Relaxed structures from a DFT study of the reaction Hf(NMe2)4 → Hf(NMe2)3* + NMe2* (dissociative adsorption) on bare β-Ga2O3(010)

They can include metastable forms and reference structures, such as a clean host or a free molecule. Learned potentials proposed many of the starting structures, and made any amorphous part.

A slab (C8Ga48H24HfN4O72), relaxed in r2SCAN+rVV10 with the first 40 atoms held:
157
Lattice="11.595 0 0 -2.9132 11.8541 0 0 0 27.5" pbc="T T F"
O 1.456 0.069 6.014
O 7.253 0.069 6.014
O 1.499 3.641 6.036
O 7.296 3.641 6.036
O 4.134 3.983 6
O 9.931 3.983 6
O -1.263 7.878 6
O 4.535 7.878 6
O 1.372 8.219 6.035
O 7.17 8.219 6.035
O 1.416 11.791 6.014
O 7.213 11.791 6.014
Ga 1.415 1.8 6.404
Ga 7.213 1.8 6.404
Ga -0.049 4.481 6.366
Ga 5.748 4.481 6.366
Ga 2.92 7.38 6.366
Ga 8.718 7.38 6.366
Ga 1.456 10.06 6.404
Ga 7.253 10.06 6.404
Ga 4.34 0.983 7.488
Ga 10.137 0.983 7.488
Ga 3.006 4.064 7.471
Ga 8.803 4.064 7.471
Ga -0.135 7.796 7.471
Ga 5.663 7.796 7.471
Ga -1.469 10.877 7.488
Ga 4.329 10.877 7.488
O 0.099 5.854 7.574
O 5.896 5.854 7.574
O 2.772 6.006 7.574
O 8.57 6.006 7.574
O 0.068 2.008 7.723
O 5.866 2.008 7.723
O 2.818 2.07 7.684
O 8.616 2.07 7.684
O 0.053 9.79 7.684
O 5.85 9.79 7.684
O 2.803 9.852 7.722
O 8.6 9.852 7.722
O 4.189 4.073 9.04
O 4.489 7.799 9.041
O 1.497 0.001 9.073
O 4.291 0.008 9.113
O 1.559 3.89 9.089
O 7.353 3.882 9.128
O 9.973 4.091 9.06
O -1.305 7.783 9.118
O 7.123 7.978 9.128
O 4.362 11.817 9.136
O 7.185 11.846 9.074
Ga 1.337 1.912 9.225
Ga 0.005 4.928 9.186
Ga 5.802 4.918 9.19
Ga 8.671 6.917 9.222
Ga 2.863 6.969 9.17
O 1.3 7.991 9.153
Ga 7.345 9.949 9.247
Ga 1.552 9.958 9.232
Ga 7.122 1.878 9.259
Ga 2.996 4.033 10.512
Ga 8.767 4.004 10.539
Ga 5.681 7.842 10.521
Ga 10.107 1.032 10.56
O 2.769 2.054 10.63
O 8.555 2.052 10.616
Ga -0.133 7.812 10.64
Ga -1.46 10.847 10.57
Ga 4.314 1.02 10.652
O 0.128 1.891 10.693
O 5.927 1.874 10.745
O -0.006 5.902 10.726
O 2.799 5.945 10.66
O 5.883 5.946 10.685
O 0.093 9.785 10.705
O 5.911 9.813 10.679
O 2.733 9.952 10.738
O 8.534 9.981 10.746
Ga 4.347 10.845 10.702
O 8.684 5.938 10.771
O 1.529 3.855 11.995
O 4.254 4.019 12.007
O 4.42 7.893 12.007
O 7.244 3.847 12.148
O 9.988 3.788 12.07
O 7.21 8.007 12.126
O 4.276 0.044 12.231
O 9.992 0.119 12.19
Ga -0.056 4.787 12.232
O 1.332 7.957 12.194
Ga 1.511 9.973 12.226
O -1.368 11.817 12.15
Ga 1.333 1.89 12.266
Ga 5.774 5.007 12.302
Ga 2.903 6.896 12.251
O -1.273 7.943 12.331
Ga 7.319 10.022 12.335
O 4.353 11.798 12.326
Ga 6.923 1.883 12.408
Ga 8.735 6.945 12.378
Ga 10.112 1.575 13.312
Ga 2.916 4.127 13.308
Ga 5.749 7.776 13.333
Ga 8.656 4.13 13.398
Ga -1.49 10.459 13.371
O 2.784 2.321 13.642
Ga 0.12 7.437 13.586
Ga 4.2 1.154 13.734
O 0.154 1.996 13.715
O 2.819 5.86 13.738
O 5.823 9.603 13.654
O 2.709 9.714 13.745
O 8.55 2.305 13.831
O -0.068 5.666 13.767
O 8.644 5.85 13.822
O 5.76 6.052 13.787
O 0.187 10.018 13.809
O 8.502 9.962 13.793
Ga 4.323 10.664 13.78
O 5.81 1.902 13.857
H 1.649 0.774 14.827
N 0.566 8.024 15.404
Hf 1.595 10.079 15.429
N 3.664 0.274 15.475
C 2.175 0.233 15.62
H -1.436 8.773 15.571
H 7.038 1.182 15.662
N 3.95 10.928 15.665
H -1.121 11.063 15.711
H 2.399 7.009 15.75
H 0.977 5.995 15.877
H -1.25 7.073 15.992
H 4.281 8.85 16.045
C 1.366 6.991 16.101
C -0.768 8.056 16.058
H 5.735 9.846 16.132
H 5.225 1.485 16.249
C 7.343 0.329 16.268
H 8.44 0.328 16.32
H 3.62 2.192 16.38
C 4.664 9.831 16.356
H 1.881 0.731 16.547
C 4.187 1.259 16.462
H -0.663 8.323 17.112
H 1.324 7.17 17.176
H 6.965 0.429 17.292
H 4.53 9.929 17.433
H 4.095 0.882 17.481
N 1.582 9.838 17.511
H -0.25 10.907 17.653
H 3.136 8.459 17.938
C 0.477 10.391 18.277
C 2.403 9.084 18.441
H -0.069 9.605 18.821
H 0.828 11.108 19.037
H 1.779 8.416 19.055
H 2.937 9.744 19.144

A slab (C8Ga48H24HfN4O72), relaxed in r2SCAN+rVV10 with the first 40 atoms held:
157
Lattice="11.595 0 0 -2.9132 11.8541 0 0 0 27.5" pbc="T T F"
O 1.456 0.069 6.014
O 7.253 0.069 6.014
O 1.499 3.641 6.036
O 7.296 3.641 6.036
O 4.134 3.983 6
O 9.931 3.983 6
O -1.263 7.878 6
O 4.535 7.878 6
O 1.372 8.219 6.035
O 7.17 8.219 6.035
O 1.416 11.791 6.014
O 7.213 11.791 6.014
Ga 1.415 1.8 6.404
Ga 7.213 1.8 6.404
Ga -0.049 4.481 6.366
Ga 5.748 4.481 6.366
Ga 2.92 7.38 6.366
Ga 8.718 7.38 6.366
Ga 1.456 10.06 6.404
Ga 7.253 10.06 6.404
Ga 4.34 0.983 7.488
Ga 10.137 0.983 7.488
Ga 3.006 4.064 7.471
Ga 8.803 4.064 7.471
Ga -0.135 7.796 7.471
Ga 5.663 7.796 7.471
Ga -1.469 10.877 7.488
Ga 4.329 10.877 7.488
O 0.099 5.854 7.574
O 5.896 5.854 7.574
O 2.772 6.006 7.574
O 8.57 6.006 7.574
O 0.068 2.008 7.723
O 5.866 2.008 7.723
O 2.818 2.07 7.684
O 8.616 2.07 7.684
O 0.053 9.79 7.684
O 5.85 9.79 7.684
O 2.803 9.852 7.722
O 8.6 9.852 7.722
O 4.181 4.067 9.043
O 4.491 7.797 9.043
O 1.501 0.007 9.063
O 4.291 0.01 9.111
O 1.547 3.888 9.096
O 7.35 3.883 9.133
O 9.971 4.097 9.063
O -1.305 7.783 9.116
O 1.304 7.99 9.148
O 7.12 7.976 9.123
O 4.361 11.817 9.139
O 7.184 11.845 9.074
Ga 1.33 1.915 9.231
Ga 0 4.938 9.193
Ga 5.795 4.913 9.188
Ga 8.669 6.919 9.223
Ga 2.867 6.966 9.17
Ga 7.341 9.947 9.245
Ga 1.553 9.962 9.226
Ga 7.122 1.878 9.266
Ga 2.982 4.019 10.516
Ga 8.766 4.01 10.543
Ga 5.684 7.837 10.525
Ga 10.101 1.027 10.564
O 2.762 2.041 10.634
O 8.559 2.058 10.612
Ga -0.116 7.822 10.623
Ga -1.473 10.867 10.561
Ga 4.311 1.017 10.653
O 0.138 1.851 10.709
O -0.021 5.918 10.733
O 2.786 5.933 10.651
O 5.876 5.937 10.683
O 0.085 9.785 10.692
O 5.905 9.815 10.678
O 2.729 9.955 10.732
O 8.529 9.973 10.742
Ga 4.342 10.85 10.71
O 5.929 1.861 10.757
O 8.691 5.952 10.781
O 1.511 3.842 11.996
O 4.244 4.017 12.009
O 4.405 7.883 12.003
O 9.982 3.805 12.071
O 7.183 7.992 12.103
O 4.247 0.033 12.225
O 9.974 0.118 12.194
O 7.231 3.84 12.156
Ga -0.056 4.797 12.243
Ga 2.897 6.876 12.242
O 1.331 7.95 12.169
Ga 1.503 9.977 12.211
O -1.39 11.731 12.191
Ga 1.326 1.83 12.297
Ga 5.765 5.003 12.303
Ga 7.28 10.024 12.33
O 4.345 11.788 12.346
Ga 6.911 1.874 12.434
Ga 8.727 6.964 12.387
O -1.306 8.048 12.375
Ga -1.519 10.17 13.223
Ga 10.102 1.562 13.325
Ga 2.897 4.114 13.301
Ga 5.737 7.768 13.33
Ga 8.648 4.133 13.394
O 2.776 2.307 13.623
Ga 0.164 7.497 13.61
O 5.797 9.595 13.636
Ga 4.18 1.125 13.74
O 0.133 2.023 13.717
O -0.098 5.73 13.746
O 2.792 5.85 13.734
O 2.663 9.747 13.731
O 8.54 2.305 13.832
O 8.628 5.855 13.818
O 5.739 6.046 13.789
O 0.162 9.882 13.799
O 8.45 9.909 13.782
Ga 4.293 10.641 13.794
O 5.803 1.85 13.882
H 1.704 1.126 15.158
H -1.233 11.221 15.334
Hf 1.552 10.043 15.446
N 3.647 0.246 15.455
N 0.558 7.971 15.493
H -1.506 8.551 15.628
C 2.17 0.284 15.67
H -1.221 6.806 15.701
H 4.156 8.611 15.702
N 3.922 10.728 15.709
H 7.205 0.948 15.818
H 2.438 7.03 15.785
H 1.062 5.972 16.007
C -0.829 7.78 16.014
H 5.626 9.497 16.12
C 1.423 6.989 16.181
C 4.538 9.487 16.241
H 5.289 1.33 16.258
C 7.423 0.043 16.387
H 3.737 2.154 16.382
H 5.601 11.787 16.445
C 4.234 1.179 16.453
H 1.969 0.366 16.74
H -0.843 7.818 17.103
H -0.534 9.976 17.141
H 1.431 7.207 17.254
H 4.306 9.34 17.295
H 7.048 0.162 17.407
H 4.097 0.787 17.463
N 1.556 10.077 17.519
C 0.177 10.039 17.971
H 3.424 10.427 18.44
H -0.083 10.944 18.541
H -0.021 9.177 18.625
C 2.384 10.248 18.689
H 2.34 9.368 19.35
H 2.043 11.107 19.289

A slab (C8Ga48H24HfN4O72), relaxed in r2SCAN+rVV10 with the first 40 atoms held:
157
Lattice="11.595 0 0 -2.9132 11.8541 0 0 0 27.5" pbc="T T F"
O 1.456 0.069 6.014
O 7.253 0.069 6.014
O 1.499 3.641 6.036
O 7.296 3.641 6.036
O 4.134 3.983 6
O 9.931 3.983 6
O -1.263 7.878 6
O 4.535 7.878 6
O 1.372 8.219 6.035
O 7.17 8.219 6.035
O 1.416 11.791 6.014
O 7.213 11.791 6.014
Ga 1.415 1.8 6.404
Ga 7.213 1.8 6.404
Ga -0.049 4.481 6.366
Ga 5.748 4.481 6.366
Ga 2.92 7.38 6.366
Ga 8.718 7.38 6.366
Ga 1.456 10.06 6.404
Ga 7.253 10.06 6.404
Ga 4.34 0.983 7.488
Ga 10.137 0.983 7.488
Ga 3.006 4.064 7.471
Ga 8.803 4.064 7.471
Ga -0.135 7.796 7.471
Ga 5.663 7.796 7.471
Ga -1.469 10.877 7.488
Ga 4.329 10.877 7.488
O 0.099 5.854 7.574
O 5.896 5.854 7.574
O 2.772 6.006 7.574
O 8.57 6.006 7.574
O 0.068 2.008 7.723
O 5.866 2.008 7.723
O 2.818 2.07 7.684
O 8.616 2.07 7.684
O 0.053 9.79 7.684
O 5.85 9.79 7.684
O 2.803 9.852 7.722
O 8.6 9.852 7.722
O 1.485 0.016 9.071
O 7.286 0.001 9.093
O 10.093 0.005 9.093
O 1.568 3.906 9.132
O 7.36 3.89 9.129
O 4.174 4.099 9.099
O 9.981 4.084 9.06
O -1.303 7.761 9.099
O 4.486 7.776 9.06
O 1.304 7.954 9.132
O 7.106 7.97 9.129
O 1.386 11.844 9.071
Ga 1.338 1.935 9.237
Ga 7.131 1.914 9.244
Ga 0.01 4.927 9.192
Ga 5.802 4.928 9.203
Ga 2.861 6.933 9.192
Ga 8.665 6.933 9.203
Ga 1.534 9.925 9.237
Ga 7.336 9.946 9.244
Ga 4.32 1.052 10.54
Ga 8.805 4.029 10.548
Ga 5.662 7.831 10.549
Ga -1.449 10.808 10.539
Ga 10.135 1.045 10.583
O 2.784 2.095 10.617
Ga 3.006 4.052 10.629
Ga -0.135 7.809 10.629
O 0.087 9.765 10.616
Ga 4.331 10.816 10.584
O 5.935 1.908 10.727
O 0.13 1.952 10.713
O 8.565 2.069 10.666
O 0.042 5.9 10.734
O 5.84 5.93 10.729
O 8.626 5.93 10.729
O 2.829 5.961 10.734
O 5.901 9.791 10.668
O 2.741 9.909 10.714
O 8.531 9.952 10.727
O 4.285 0.025 12.076
O 10.053 3.918 12.085
O 4.412 7.942 12.085
O -1.414 11.835 12.076
O 10.03 0.087 12.187
O 1.578 3.866 12.2
O 7.28 3.851 12.153
O 4.226 4.007 12.202
O -1.356 7.853 12.201
O 1.292 7.995 12.2
O 7.184 8.008 12.152
O 4.436 11.774 12.188
Ga 1.347 1.873 12.288
Ga 7.098 1.856 12.323
Ga 0.021 4.888 12.295
Ga 5.783 4.972 12.341
Ga 8.682 6.888 12.34
Ga 2.849 6.972 12.294
Ga 1.524 9.988 12.288
Ga 7.366 10.004 12.322
Ga 4.402 1.265 13.39
Ga 10.178 1.439 13.411
Ga 8.703 4.093 13.398
Ga 5.762 7.768 13.398
Ga 4.287 10.422 13.412
Ga -1.533 10.596 13.389
O 2.828 2.033 13.545
O 0.041 9.827 13.545
Ga 2.957 4.012 13.606
Ga -0.087 7.85 13.606
O 5.981 1.838 13.813
O 0.195 1.942 13.779
O 8.62 2.258 13.762
O 8.674 5.821 13.808
O 0.11 5.897 13.801
O 2.76 5.964 13.801
O 5.791 6.04 13.808
O 5.845 9.602 13.762
O 2.675 9.919 13.779
O 8.484 10.021 13.812
H 10.376 4.434 15.215
H 4.086 7.434 15.212
N 2.856 4.05 15.549
H 4.648 5.201 15.539
Hf 1.434 5.93 15.52
H 9.816 6.659 15.54
N 0.012 7.811 15.549
H 1.422 2.514 15.811
H 1.446 9.347 15.811
H 4.878 3.493 15.939
H -2.011 8.369 15.933
H 3.096 2.006 16.075
C 4.21 4.356 16.066
C -1.343 7.506 16.065
H -0.229 9.855 16.076
C 2.384 2.828 16.211
C 0.484 9.033 16.211
H 10.684 3.061 16.309
C 10.571 4.156 16.255
C 3.892 7.707 16.253
H 3.778 8.802 16.311
N 0.161 4.845 16.719
N 2.709 7.016 16.716
H 9.683 4.429 16.845
H 4.781 7.433 16.842
H 4.151 4.594 17.134
H -1.286 7.273 17.133
H 2.299 3.009 17.285
H 0.57 8.851 17.285
C 0.39 4.53 18.115
C 2.479 7.326 18.113
H 0.33 3.447 18.299
H 2.536 8.408 18.301
H 1.379 4.858 18.443
H 1.491 6.994 18.44
H -0.358 5.007 18.768
H 3.228 6.848 18.763

A slab (C8Ga48H24HfN4O72), relaxed in r2SCAN+rVV10 with the first 40 atoms held:
157
Lattice="11.595 0 0 -2.9132 11.8541 0 0 0 27.5" pbc="T T F"
O 1.456 0.069 6.014
O 7.253 0.069 6.014
O 1.499 3.641 6.036
O 7.296 3.641 6.036
O 4.134 3.983 6
O 9.931 3.983 6
O -1.263 7.878 6.001
O 4.535 7.878 6.001
O 1.372 8.219 6.035
O 7.17 8.219 6.035
O 1.416 11.791 6.014
O 7.213 11.791 6.014
Ga 1.415 1.8 6.404
Ga 7.212 1.8 6.404
Ga -0.049 4.481 6.366
Ga 5.748 4.481 6.366
Ga 2.92 7.38 6.366
Ga 8.718 7.38 6.366
Ga 1.456 10.06 6.404
Ga 7.253 10.06 6.404
Ga 4.34 0.983 7.488
Ga 10.137 0.983 7.488
Ga 3.006 4.064 7.47
Ga 8.803 4.064 7.47
Ga -0.135 7.796 7.471
Ga 5.663 7.796 7.471
Ga -1.469 10.877 7.488
Ga 4.329 10.877 7.488
O 0.099 5.854 7.574
O 5.896 5.854 7.574
O 2.772 6.006 7.574
O 8.57 6.006 7.574
O 0.068 2.008 7.723
O 5.866 2.008 7.723
O 2.818 2.07 7.684
O 8.616 2.07 7.684
O 0.053 9.79 7.684
O 5.85 9.79 7.684
O 2.803 9.852 7.722
O 8.6 9.852 7.722
O 4.189 4.073 9.039
O 4.489 7.799 9.041
O 1.497 0 9.074
O 4.291 0.008 9.113
O 1.56 3.89 9.089
O 7.353 3.882 9.127
O 9.972 4.09 9.06
O -1.305 7.783 9.117
O 7.124 7.979 9.127
O 4.362 11.817 9.136
O 7.185 11.847 9.074
Ga 1.337 1.912 9.225
Ga 0.004 4.926 9.185
Ga 5.803 4.918 9.19
Ga 8.671 6.917 9.222
Ga 2.863 6.969 9.17
O 1.3 7.991 9.152
Ga 7.345 9.949 9.248
Ga 1.552 9.957 9.232
Ga 7.122 1.878 9.259
Ga 2.997 4.034 10.511
Ga 8.766 4.004 10.54
Ga 5.681 7.843 10.521
Ga 10.108 1.032 10.56
O 2.77 2.055 10.63
O 8.554 2.051 10.618
Ga -0.134 7.811 10.64
Ga -1.459 10.846 10.572
Ga 4.314 1.02 10.651
O 0.128 1.894 10.692
O 5.927 1.875 10.743
O -0.004 5.901 10.724
O 2.8 5.947 10.66
O 5.885 5.946 10.684
O 0.093 9.785 10.705
O 5.911 9.812 10.677
O 2.732 9.952 10.738
O 8.534 9.982 10.748
Ga 4.347 10.844 10.701
O 8.684 5.937 10.77
O 1.531 3.857 11.995
O 4.255 4.021 12.007
O 4.422 7.894 12.007
O 7.247 3.849 12.145
O 9.989 3.788 12.07
O 7.214 8.008 12.127
O -1.366 11.823 12.148
O 4.278 0.046 12.231
O 9.994 0.12 12.191
Ga -0.055 4.788 12.231
O 1.332 7.958 12.194
Ga 1.51 9.974 12.225
Ga 1.335 1.894 12.265
Ga 5.776 5.007 12.302
Ga 2.904 6.898 12.252
O -1.271 7.935 12.327
Ga 7.323 10.023 12.337
O 4.354 11.798 12.325
Ga 6.927 1.883 12.404
Ga 8.736 6.943 12.377
Ga 10.115 1.576 13.312
Ga 2.918 4.13 13.309
Ga 5.752 7.776 13.333
Ga 8.658 4.13 13.398
Ga -1.489 10.481 13.384
O 2.786 2.324 13.643
Ga 0.119 7.436 13.585
Ga 4.205 1.159 13.732
O 0.157 1.993 13.715
O 2.824 5.862 13.738
O 5.826 9.604 13.654
O 2.71 9.713 13.744
O 8.553 2.305 13.831
O -0.064 5.664 13.768
O 8.647 5.849 13.822
O 5.762 6.052 13.786
O 0.188 10.024 13.809
O 8.507 9.968 13.795
Ga 4.324 10.664 13.779
O 5.814 1.907 13.853
H 1.652 0.749 14.805
N 0.566 8.026 15.401
Hf 1.596 10.082 15.428
N 3.668 0.279 15.473
C 2.18 0.234 15.616
H -1.436 8.778 15.563
H 7.047 1.182 15.663
N 3.949 10.93 15.663
H -1.112 11.066 15.74
H 2.395 7.003 15.752
H 0.967 5.996 15.88
H -1.25 7.083 16
H 4.269 8.849 16.041
C 1.361 6.991 16.101
C -0.768 8.066 16.056
H 5.727 9.838 16.133
H 5.228 1.491 16.244
C 7.346 0.328 16.268
H 8.443 0.322 16.322
H 3.624 2.196 16.38
C 4.655 9.828 16.355
H 1.879 0.763 16.522
C 4.192 1.264 16.46
H -0.662 8.343 17.108
H 1.318 7.172 17.176
H 6.967 0.428 17.292
H 4.519 9.926 17.431
H 4.104 0.886 17.479
N 1.575 9.844 17.51
H -0.238 10.945 17.669
H 3.12 8.453 17.931
C 0.481 10.409 18.285
C 2.392 9.082 18.437
H -0.078 9.627 18.822
H 1.765 8.416 19.05
H 2.932 9.735 19.14
H 0.847 11.11 19.051

A slab (C8Ga48H24HfN4O72), relaxed in r2SCAN+rVV10 with the first 40 atoms held:
157
Lattice="11.595 0 0 -2.9132 11.8541 0 0 0 27.5" pbc="T T F"
O 1.456 0.069 6.014
O 7.253 0.069 6.014
O 1.499 3.641 6.036
O 7.296 3.641 6.036
O 4.134 3.983 6
O 9.931 3.983 6
O -1.263 7.878 6
O 4.535 7.878 6
O 1.372 8.219 6.035
O 7.17 8.219 6.035
O 1.416 11.791 6.014
O 7.213 11.791 6.014
Ga 1.415 1.8 6.404
Ga 7.213 1.8 6.404
Ga -0.049 4.481 6.366
Ga 5.748 4.481 6.366
Ga 2.92 7.38 6.366
Ga 8.718 7.38 6.366
Ga 1.456 10.06 6.404
Ga 7.253 10.06 6.404
Ga 4.34 0.983 7.488
Ga 10.137 0.983 7.488
Ga 3.006 4.064 7.471
Ga 8.803 4.064 7.471
Ga -0.135 7.796 7.471
Ga 5.663 7.796 7.471
Ga -1.469 10.877 7.488
Ga 4.329 10.877 7.488
O 0.099 5.854 7.574
O 5.896 5.854 7.574
O 2.772 6.006 7.574
O 8.57 6.006 7.574
O 0.068 2.008 7.723
O 5.866 2.008 7.723
O 2.818 2.07 7.684
O 8.616 2.07 7.684
O 0.053 9.79 7.684
O 5.85 9.79 7.684
O 2.803 9.852 7.722
O 8.6 9.852 7.722
O 4.171 4.088 9.039
O 9.976 4.104 9.047
O 4.466 7.793 9.043
O 1.513 0.014 9.052
O 4.302 -0.001 9.116
O 10.105 0.013 9.116
O 1.526 3.885 9.123
O 7.356 3.886 9.106
O -1.325 7.798 9.08
O 7.093 7.982 9.101
Ga -0.008 4.948 9.195
Ga 5.798 4.906 9.182
Ga 2.859 6.936 9.19
Ga 8.64 6.941 9.2
O 1.305 7.999 9.176
Ga 1.576 9.964 9.204
Ga 7.318 9.966 9.238
O 4.357 11.794 9.153
Ga 1.321 1.916 9.264
Ga 7.146 1.862 9.259
Ga 2.984 3.985 10.521
Ga 8.755 4.02 10.514
Ga 5.665 7.825 10.517
Ga 4.33 1.046 10.64
O 2.796 2.049 10.576
O 8.562 2.052 10.603
Ga -0.17 7.835 10.567
Ga -1.514 10.916 10.557
Ga 10.08 1.006 10.678
O 5.951 1.87 10.744
O 2.774 5.913 10.685
O 5.848 5.93 10.678
O 0.033 5.969 10.725
O 8.711 5.987 10.745
O 0.057 9.779 10.694
O 5.898 9.785 10.674
O 8.553 9.919 10.715
O 2.729 9.95 10.749
Ga 4.355 10.848 10.747
O 0.156 1.758 10.774
O 1.467 3.762 12.039
O 10.008 3.898 11.959
O 4.224 3.984 12.02
O 4.421 7.873 12.025
O 7.257 3.893 12.071
O 7.199 7.946 12.081
Ga 1.415 10.017 12.101
O 4.292 0.042 12.224
Ga -0.037 4.809 12.211
O -1.375 11.689 12.22
O 7.054 11.836 12.241
Ga 5.759 4.97 12.292
Ga 2.941 6.837 12.284
Ga 7.338 9.93 12.306
Ga 6.955 1.914 12.412
Ga 8.748 6.939 12.37
O -1.233 8.029 12.361
O 1.482 8.047 12.367
O 4.343 11.79 12.363
Ga 1.138 1.774 12.462
Ga -1.436 10.063 13.15
Ga 2.872 4.047 13.308
Ga 8.721 4.117 13.306
Ga 5.757 7.715 13.336
O 8.519 2.322 13.629
Ga 0.2 7.431 13.627
Ga 4.189 1.136 13.749
O 2.702 2.239 13.663
O 5.898 9.505 13.673
O 8.554 9.765 13.745
O 0.293 9.951 13.733
Ga 9.915 1.106 13.754
O 5.767 1.958 13.819
O -0.058 5.682 13.754
O 2.798 5.786 13.755
O 8.682 5.834 13.795
O 5.75 5.999 13.787
O -0.059 1.827 13.855
Ga 4.74 10.887 13.934
O 3.177 10.179 14.603
H -1.233 11.646 15.03
N 8.861 0.068 15.134
H 7.424 10.408 15.347
N 3.72 0.257 15.502
H 7.385 1.556 15.484
N 0.485 7.992 15.488
Hf 1.5 10.02 15.46
H -1.446 8.916 15.628
C 2.267 0.32 15.782
H 1.903 1.349 15.764
H 2.228 6.827 15.796
H -1.443 7.181 15.935
C 8.112 0.97 16.042
C 6.802 11.045 15.971
H 0.726 5.98 16.131
C -0.869 8.104 16.086
C 1.231 6.946 16.223
H 5.475 1.068 16.364
H 4.077 2.145 16.416
C 4.4 1.102 16.513
H 8.8 1.649 16.557
H 6.185 10.426 16.631
H 7.438 11.678 16.6
H 7.608 0.363 16.804
H -0.859 11.739 16.767
H 3.904 9.592 17.132
H -0.791 8.289 17.161
H 1.304 7.23 17.277
H 4.162 0.753 17.521
N 1.852 9.924 17.475
C 3.2 9.68 17.962
H -0.091 10.215 18.231
H 3.254 8.748 18.544
C 0.923 10.002 18.578
H 3.546 10.495 18.617
H 0.887 9.063 19.153
H 1.202 10.798 19.286

A slab (C8Ga48H24HfN4O72), relaxed in r2SCAN+rVV10 with the first 40 atoms held:
157
Lattice="11.595 0 0 -2.9132 11.8541 0 0 0 27.5" pbc="T T F"
O 1.456 0.069 6.014
O 7.253 0.069 6.014
O 1.499 3.641 6.036
O 7.296 3.641 6.036
O 4.134 3.983 6
O 9.931 3.983 6
O -1.263 7.878 6
O 4.535 7.878 6
O 1.372 8.219 6.035
O 7.17 8.219 6.035
O 1.416 11.791 6.014
O 7.213 11.791 6.014
Ga 1.415 1.8 6.404
Ga 7.213 1.8 6.404
Ga -0.049 4.481 6.366
Ga 5.748 4.481 6.366
Ga 2.92 7.38 6.366
Ga 8.718 7.38 6.366
Ga 1.456 10.06 6.404
Ga 7.253 10.06 6.404
Ga 4.34 0.983 7.488
Ga 10.137 0.983 7.488
Ga 3.006 4.064 7.471
Ga 8.803 4.064 7.471
Ga -0.135 7.796 7.471
Ga 5.663 7.796 7.471
Ga -1.469 10.877 7.488
Ga 4.329 10.877 7.488
O 0.099 5.854 7.574
O 5.896 5.854 7.574
O 2.772 6.006 7.574
O 8.57 6.006 7.574
O 0.068 2.008 7.723
O 5.866 2.008 7.723
O 2.818 2.07 7.684
O 8.616 2.07 7.684
O 0.053 9.79 7.684
O 5.85 9.79 7.684
O 2.803 9.852 7.722
O 8.6 9.852 7.722
O 4.179 4.098 9.039
O 9.981 4.091 9.04
O 4.459 7.793 9.041
O 1.509 0.008 9.063
O 4.3 0 9.12
O 10.109 0.016 9.116
O 1.547 3.89 9.114
O 7.361 3.88 9.106
O -1.344 7.806 9.066
O 7.089 7.984 9.1
Ga 0 4.927 9.183
Ga 5.808 4.909 9.183
Ga 2.848 6.936 9.197
Ga 8.628 6.936 9.196
O 1.294 7.999 9.182
Ga 1.58 9.961 9.21
Ga 7.322 9.97 9.236
O 4.363 11.792 9.153
Ga 1.333 1.915 9.259
Ga 7.15 1.861 9.257
Ga 3.001 4.005 10.525
Ga 8.77 4.014 10.514
Ga 5.658 7.828 10.509
Ga 4.334 1.05 10.645
O 8.566 2.047 10.615
O 2.804 2.064 10.581
Ga -0.22 7.821 10.56
Ga -1.487 10.879 10.558
Ga 10.099 1.015 10.672
O 5.961 1.865 10.744
O 2.791 5.938 10.713
O 5.867 5.939 10.676
O 0.065 5.959 10.695
O 8.709 5.967 10.728
O 0.069 9.772 10.705
O 5.911 9.78 10.673
O 8.564 9.924 10.71
Ga 4.365 10.843 10.746
O 0.144 1.831 10.752
O 2.735 9.952 10.751
O 1.5 3.795 12.047
O 10.039 3.909 11.958
O 4.255 3.985 12.013
O 4.455 7.882 12.038
O 7.286 3.893 12.072
O 7.253 7.953 12.098
Ga 1.419 10.018 12.11
O 4.311 0.047 12.235
Ga -0.017 4.844 12.203
O -1.339 11.817 12.152
O 7.095 11.833 12.229
Ga 5.787 4.972 12.288
Ga 2.958 6.869 12.318
O -1.188 7.904 12.292
Ga 7.38 9.922 12.295
Ga 1.16 1.863 12.422
Ga 6.996 1.909 12.395
Ga 8.785 6.913 12.356
O 4.374 11.782 12.363
O 1.54 8.109 12.487
Ga 2.92 4.071 13.32
Ga 8.752 4.11 13.308
Ga 5.803 7.715 13.335
Ga -1.433 10.452 13.337
O 8.565 2.313 13.616
Ga 0.155 7.452 13.619
Ga 9.957 1.098 13.744
Ga 4.231 1.166 13.75
O 2.743 2.268 13.672
O 5.947 9.508 13.678
O 8.616 9.811 13.741
O 5.818 1.965 13.814
O 0.047 5.682 13.761
O 2.891 5.8 13.782
O 8.74 5.824 13.802
O 5.818 5.998 13.784
O 0.266 10.034 13.767
O 0.002 1.778 13.857
Ga 4.774 10.883 13.937
O 3.208 10.198 14.626
N 8.904 0.068 15.133
H -1.222 11.756 15.169
H 7.435 10.38 15.362
N 3.78 0.292 15.522
H 7.451 1.577 15.481
N 0.448 8.025 15.479
Hf 1.519 10.028 15.461
H -1.472 8.963 15.646
H 2.173 6.818 15.736
H 2.023 1.472 15.811
C 2.351 0.432 15.865
C 8.176 0.989 16.038
H -1.474 7.234 15.97
C 6.833 11.041 15.978
H 0.665 6.015 16.138
C -0.891 8.153 16.102
C 1.196 6.969 16.2
H 5.599 1.011 16.326
H 4.267 2.163 16.418
C 4.534 1.103 16.509
H 8.878 1.666 16.537
H 7.488 11.67 16.593
H 6.208 10.447 16.654
H 7.676 0.398 16.813
H 2.161 0.04 16.871
H 3.901 9.624 17.145
H 1.314 7.263 17.247
H -0.792 8.344 17.176
H 4.309 0.769 17.525
N 1.844 9.937 17.478
C 3.195 9.722 17.972
H -0.102 10.224 18.229
H 3.26 8.804 18.574
C 0.914 10.028 18.58
H 3.529 10.555 18.609
H 0.886 9.1 19.171
H 1.186 10.839 19.273
